Relaxed crystal structures

RhGeTe (P21/c), relaxed in r2SCAN:
{"group": "P2_1/c", "cell": {"a": 6.464, "b": 6.385, "c": 6.496, "beta": 115.8}, "sites": [["Rh", "4e", 0.2195, 0.0082, 0.2112], ["Ge", "4e", 0.1458, 0.1492, 0.8345], ["Te", "4e", 0.3397, 0.6225, 0.1409]]}

RhGeSe (P21/c), relaxed in r2SCAN:
{"group": "P2_1/c", "cell": {"a": 6.125, "b": 6.146, "c": 6.19, "beta": 112.97}, "sites": [["Rh", "4e", 0.2265, -0.0032, 0.2061], ["Se", "4e", 0.1619, 0.1243, 0.8106], ["Ge", "4e", 0.3564, 0.6379, 0.1201]]}

RhBiAs (P21/c), relaxed in r2SCAN:
{"group": "P2_1/c", "cell": {"a": 6.544, "b": 6.469, "c": 6.57, "beta": 115.08}, "sites": [["Rh", "4e", 0.2054, 0.0154, 0.204], ["As", "4e", 0.1489, 0.1401, 0.832], ["Bi", "4e", 0.3449, 0.63, 0.1383]]}
